Relaxed structures: In0.5625Al0.0625Ga0.375As/Al0.3125Ga0.6875As0.4375Sb0.5625 on InP(001)

Each layer is strained to the substrate's lattice, and an alloy is one quasirandom cell.

A superlattice of the two layers (Al11As35Ga22In15Sb13), relaxed in r2SCAN:
96
Lattice="8.3226 0 0 0 8.3226 0 0 0 35.5606" pbc="T T T"
Al 4.205 4.13 0.635
In 4.179 0.03 0.726
In 8.277 4.075 0.682
In 8.299 0.086 0.79
As 2.19 4.142 2.044
As 6.129 4.061 2.176
As 2.094 0.007 2.285
As 6.221 0.106 2.367
Ga 6.204 2.149 3.728
In 2.11 2.156 3.743
In 2.094 6.154 3.719
In 6.226 6.182 3.733
As 4.269 2.184 5.222
As 8.21 2.193 5.163
As 0.001 6.129 5.286
As 4.157 6.133 5.313
In 4.192 0.026 6.701
In 8.279 0.035 6.691
Ga 4.195 4.128 6.708
Ga 8.282 4.121 6.687
As 2.076 4.055 8.009
As 6.241 4.156 8.12
As 2.082 0.1 8.206
As 6.227 8.314 8.316
Ga 2.093 2.138 9.547
Ga 6.227 2.132 9.566
In 2.101 6.181 9.57
Ga 6.227 6.179 9.579
As 0.003 2.119 10.87
As 4.158 2.205 10.949
As 8.217 6.212 10.981
As 4.272 6.119 11.07
In 4.202 0.04 12.448
In 8.273 0.041 12.448
Al 4.19 4.12 12.508
In 8.294 4.126 12.529
As 2.185 4.162 13.932
As 2.074 8.311 13.94
As 6.137 4.04 14.021
As 6.24 0.109 14.08
In 2.079 2.065 15.496
Ga 6.23 2.091 15.519
In 2.106 6.249 15.521
In 6.215 6.22 15.49
As 4.253 2.052 16.976
As 8.22 2.079 16.985
As 8.306 6.249 17.059
As 4.176 6.262 17.11
Ga 4.172 4.11 18.339
Ga 4.253 0.048 18.434
Al 8.211 0.016 18.4
Ga 8.311 4.149 18.359
Sb 2.078 0.04 19.905
As 6.238 0.029 19.895
Sb 2.093 4.119 19.913
Sb 6.231 4.155 19.903
Al 6.158 6.358 21.331
Ga 6.244 2.007 21.393
Al 2.2 6.248 21.449
Al 2.08 2.072 21.562
As 4.219 2.069 22.837
As 4.226 6.261 22.843
As 8.265 2.059 22.851
Sb 8.293 6.257 22.872
Al 4.269 0.011 24.214
Ga 4.267 4.153 24.21
Ga 8.222 0.11 24.339
Ga 8.211 4.048 24.305
Sb 2.111 0.045 25.73
As 6.204 0.034 25.726
Sb 2.105 4.125 25.741
As 6.209 4.127 25.721
Ga 6.236 6.24 27.045
Ga 6.16 2.082 27.153
Ga 2.072 6.264 27.237
Ga 2.195 2.065 27.353
As 4.234 2.058 28.699
Sb 8.281 2.059 28.731
Sb 4.215 6.255 28.699
Sb 8.256 6.275 28.716
Ga 4.196 4.046 30.116
Ga 4.272 0.107 30.203
Ga 8.305 4.17 30.238
Al 8.187 0.004 30.378
Sb 2.144 0.026 31.744
Sb 2.131 4.133 31.716
As 6.165 0.045 31.791
Sb 6.204 4.148 31.755
Al 6.088 6.348 33.201
Ga 6.216 2.022 33.284
Al 2.263 6.233 33.291
Al 2.104 2.086 33.369
As 8.304 2.041 34.624
Sb 8.304 6.282 34.605
As 4.181 2.149 34.724
As 4.214 6.174 34.781
